Relaxed surfaces of AuAl9Ga2Ti4 (I4/mmm)

Miller indices refer to the conventional cell with roughly a = 8.0 Å, c = 7.8 Å. A slab's termination, or an adsorbate's site, needn't be the most stable one. Unless it was free, the lattice is the bulk crystal's, which may come from another functional.

A (111) slab (45 Al, 5 Au, 10 Ga and 20 Ti atoms), relaxed in r2SCAN:
80
Lattice="11.1313 0 0 5.4419 9.7104 0 0 0 23.9957" pbc="T T F"
Ga 5.73 0.086 7.236
Ga 2.876 4.957 7.236
Al 11.237 4.955 7.236
Al 9.816 7.38 7.236
Al 2.887 0.068 7.257
Al 8.557 0.107 7.265
Al 1.471 2.485 7.257
Al 7.065 2.502 7.264
Al 5.637 4.94 7.264
Al 8.44 4.945 7.254
Al 4.277 7.412 7.265
Au 0.157 0.092 7.409
Ti 4.266 2.5 7.493
Ti 9.823 2.615 7.621
Ti 7.083 7.291 7.621
Ti 12.586 7.374 7.583
Al 4.361 0.893 9.658
Al 9.918 0.905 9.667
Au 5.675 3.325 9.693
Al 8.373 3.337 9.711
Al 2.911 3.367 9.658
Ga 11.279 3.352 9.696
Al 7.005 5.673 9.711
Ti 9.77 5.724 9.676
Al 12.592 5.739 9.713
Al 5.638 8.21 9.667
Ga 8.438 8.201 9.696
Al 11.162 8.179 9.713
Al 13.993 8.199 9.668
Ti 7.176 0.823 9.781
Ti 1.589 0.931 9.829
Ti 4.227 5.858 9.781
Ti 15.342 8.989 11.895
Al 2.969 1.739 11.998
Ga 8.534 1.739 11.998
Al 11.304 1.715 12.041
Al 5.764 1.764 11.955
Ti 12.725 4.086 11.998
Al 4.356 4.166 11.955
Al 9.929 4.205 11.978
Ga 5.689 6.595 11.998
Al 8.522 6.606 11.978
Au 11.255 6.595 11.998
Al 13.988 6.583 12.018
Al 7.022 9.023 12.041
Al 12.581 8.984 12.018
Ti 9.785 9.103 11.998
Ti 7.168 4.2 12.1
Ti 4.348 2.547 14.167
Ti 9.892 2.655 14.215
Ti 7.152 7.331 14.215
Al 3.026 0.111 14.338
Ga 5.789 0.127 14.3
Al 8.695 0.141 14.284
Au 0.262 0.153 14.302
Al 1.577 2.585 14.338
Al 7.15 2.574 14.329
Ga 2.941 4.988 14.3
Al 5.741 4.979 14.329
Al 8.517 4.99 14.328
Al 11.348 5.01 14.282
Al 4.374 7.516 14.284
Al 9.918 7.45 14.282
Ti 12.741 7.465 14.319
Ti 7.246 0.864 16.375
Ti 9.924 5.815 16.412
Ti 4.296 5.898 16.375
Ti 1.671 0.979 16.503
Au 5.78 3.387 16.587
Al 4.466 0.993 16.739
Al 10.003 0.976 16.731
Al 3.05 3.41 16.739
Al 8.511 3.371 16.731
Al 7.102 5.777 16.731
Al 5.742 8.249 16.731
Al 14.07 8.244 16.742
Ga 11.338 3.393 16.76
Al 12.694 5.809 16.76
Ga 8.503 8.232 16.76
Al 11.274 8.234 16.76

A (211) slab (36 Al, 4 Au, 8 Ga and 16 Ti atoms), relaxed in r2SCAN with the first 24 atoms held:
64
Lattice="6.8417 0 0 -0.2014 11.1295 0 0 0 26.9421" pbc="T T F"
Ti 0 4.213 11.314
Al 0.01 1.45 11.409
Al -0.065 7.016 11.446
Ti -0.012 9.779 11.438
Al 2.405 0.124 12.187
Ga 2.314 2.887 12.216
Al 2.223 5.65 12.246
Al 2.213 8.452 12.216
Al 4.619 4.324 13.023
Ti 4.439 7.124 12.994
Al 4.492 9.888 12.987
Ti 4.628 1.561 13.119
Ga 0.101 0.126 13.835
Al 0.065 2.958 13.823
Au 0 5.69 13.835
Al -0.065 8.422 13.846
Al 2.223 7.057 14.646
Ti 2.213 9.82 14.55
Al 2.35 1.493 14.682
Ti 2.403 4.257 14.675
Al 4.619 5.73 15.423
Al 4.638 0.127 15.482
Al 4.628 2.929 15.453
Ga 4.528 8.494 15.453
Al 2.45 2.975 7.384
Al 2.328 8.364 7.444
Au 2.424 5.642 7.502
Ga 2.329 11.104 7.457
Al 4.674 1.463 8.015
Al 4.626 7.009 7.975
Ti 4.478 9.769 8.242
Ti 4.609 4.21 8.383
Al 0.084 0.056 8.829
Al 0.046 2.864 8.818
Al 0.031 5.641 8.752
Ga -0.072 8.459 8.842
Ti 2.218 1.519 9.765
Al 2.265 4.264 9.807
Al 2.185 9.834 9.804
Ti 2.187 7.081 9.892
Au 4.628 0.084 10.603
Al 4.593 2.769 10.606
Ga 4.547 5.67 10.587
Al 4.518 8.437 10.582
Ti 0.016 1.582 16.189
Al 0.059 4.353 16.262
Ti 0.013 7.17 16.327
Al -0.011 9.93 16.309
Au 2.382 0.179 17.074
Al 2.318 2.939 17.073
Ga 2.298 5.704 17.06
Al 2.255 8.599 17.052
Ti 4.615 4.316 17.804
Ti 4.595 9.834 17.844
Al 4.695 1.522 18.02
Al 4.632 7.093 18.016
Ga 0.032 2.956 18.823
Al 0.089 0.164 18.852
Al -0.016 5.705 18.853
Al -0.036 8.514 18.859
Ti 2.253 7.149 19.239
Ti 2.336 1.627 19.369
Al 2.273 4.365 19.533
Al 2.217 9.965 19.525

A (112) slab (36 Al, 4 Au, 8 Ga and 16 Ti atoms), relaxed in r2SCAN with the first 24 atoms held:
64
Lattice="6.8417 0 0 0 11.2544 0 0 0 26.8134" pbc="T T F"
Al 4.362 1.391 11.363
Al 4.417 4.236 11.444
Al 4.417 7.018 11.444
Al 4.362 9.863 11.363
Al 6.64 0 12.213
Ti 6.64 2.705 12.213
Au 6.64 5.627 12.213
Ti 6.64 8.549 12.213
Al 2.022 4.236 12.981
Al 2.022 7.018 12.981
Al 2.077 1.391 13.062
Al 2.077 9.863 13.062
Ti 4.415 0 13.751
Ga 4.326 2.814 13.813
Ga 4.326 8.441 13.813
Ti 4.237 5.627 13.875
Al 6.631 1.391 14.645
Al 6.575 4.236 14.564
Al 6.575 7.018 14.564
Al 6.631 9.863 14.645
Au 2.012 0 15.413
Ti 2.012 2.922 15.413
Al 2.012 5.627 15.413
Ti 2.012 8.333 15.413
Ga 6.789 2.805 7.374
Ga 6.789 8.45 7.374
Ti 6.762 0 7.548
Ti 6.763 5.627 7.614
Al 2.193 4.2 8.037
Al 2.193 7.055 8.037
Al 2.251 1.379 8.08
Al 2.251 9.875 8.08
Au 4.399 0 8.927
Al 4.388 5.627 8.866
Ti 4.424 2.91 9.066
Ti 4.424 8.344 9.066
Al 6.675 1.421 9.769
Al 6.675 9.833 9.769
Al 6.721 4.213 9.853
Al 6.721 7.042 9.853
Ga 2.123 2.802 10.571
Ti 2.197 5.627 10.578
Ga 2.123 8.453 10.571
Ti 2.021 0 10.71
Al 4.218 1.362 16.169
Al 4.218 9.892 16.169
Al 4.278 4.232 16.254
Al 4.278 7.022 16.254
Ga 6.573 2.804 16.979
Ti 6.647 5.627 16.953
Ga 6.573 8.451 16.979
Ti 6.494 0 17.061
Al 1.959 1.422 17.926
Al 1.959 9.833 17.926
Al 2.009 4.223 18.045
Al 2.009 7.031 18.045
Ti 4.277 2.7 18.433
Ti 4.277 8.555 18.433
Au 4.207 5.627 18.655
Al 4.171 0 18.793
Al 6.328 4.17 19.317
Al 6.328 7.084 19.317
Al 6.411 1.438 19.429
Al 6.411 9.816 19.429
